Relaxed point defects in Hf5Al2C3 (R-3m)

Each is one defect in a periodic cell, named by the atoms that it adds and removes. Nearby atoms may have rearranged, and its site needn't be the most stable one. Unless it was free, the lattice is the bulk crystal's, which may come from another functional.

F in place of one C atom (Al18C26FHf45), relaxed in PBEsol:
90
Lattice="-3.2545 3.7579 16.8956 -8.1362 -4.6974 16.8956 -1.6272 -0.9395 33.7911" pbc="T T T"
Hf 0 0 0.004
Hf -3.254 -1.879 7.203
Hf -1.627 0.94 7.203
C -1.628 -0.94 8.443
Al -3.256 -1.88 12.01
Al -1.626 0.935 12.013
Hf -3.263 -0.012 14.343
Hf -4.881 -2.818 14.351
C -6.511 -3.759 15.525
C -4.882 -0.938 15.525
C -1.617 -0.934 15.539
C -3.254 1.878 15.523
Hf -1.712 0.988 16.842
Hf -6.507 -1.88 16.898
Hf -3.257 -1.88 16.897
Hf -4.882 0.939 16.9
C -4.882 -2.818 18.268
C -3.233 0.003 18.269
Hf -6.512 -3.76 19.439
Hf -4.882 -0.936 19.44
Hf -3.258 1.881 19.449
Hf -1.71 -0.987 19.514
Al -8.131 -4.695 21.773
Al -6.509 -1.879 21.787
Al -3.254 -1.879 21.785
Al -4.882 0.938 21.773
Hf -6.509 -3.758 24.102
Hf -8.137 -0.939 24.098
Hf -4.881 -0.94 24.102
Hf -1.626 -0.939 24.098
Hf -3.254 1.879 24.099
C -8.137 -2.818 25.341
C -4.882 -2.818 25.34
C -6.51 0 25.34
C -3.254 0 25.34
Hf -8.136 -4.697 26.578
Hf -6.51 -1.879 26.581
Hf -3.254 -1.879 26.58
Hf -4.882 0.94 26.58
Al -6.513 -3.76 28.909
Al -8.138 -0.934 28.906
Al -4.884 -0.939 28.907
Al -1.626 -0.939 28.908
Al -3.258 1.882 28.909
Hf -9.758 -1.865 31.239
Hf -6.514 -1.866 31.239
Hf -4.896 0.938 31.238
Hf -8.137 -4.698 31.254
Hf -3.254 -1.879 31.251
C -8.136 -2.83 32.435
C -4.883 -2.819 32.419
C -6.508 -0.001 32.421
C -3.255 0.001 32.418
Hf -6.425 -3.709 33.739
Hf -3.255 1.782 33.738
Hf -8.136 -0.938 33.793
Hf -4.882 -0.939 33.795
F -8.136 -4.697 35.118
C -9.755 -1.899 35.165
C -6.517 -1.899 35.165
C -3.255 -1.879 35.17
C -4.868 0.957 35.165
Hf -4.879 -2.817 36.345
Hf -6.506 -0.002 36.335
Hf -3.255 -0.004 36.344
Hf -8.136 -2.721 36.412
Al -9.752 -3.762 38.671
Al -6.517 -3.762 38.672
Al -8.136 -0.939 38.683
Al -4.883 -0.939 38.669
Hf -8.136 -2.819 40.993
Hf -6.509 0 40.997
C -8.137 -4.698 42.237
C -9.763 -1.88 42.236
C -6.509 -1.879 42.235
C -4.881 0.94 42.236
Hf -9.764 -3.758 43.477
Hf -6.509 -3.758 43.476
Hf -8.136 -0.94 43.476
Hf -4.881 -0.94 43.475
Al -8.133 -2.823 45.802
Al -6.51 -0.003 45.803
Hf -9.749 -3.76 48.135
Hf -8.127 -0.95 48.134
C -9.774 -1.873 49.33
C -9.777 -3.74 52.061
C -8.157 -0.937 52.06
Hf -9.679 -1.928 53.307
Al -11.388 -2.806 55.567
Hf -11.391 -2.819 60.373
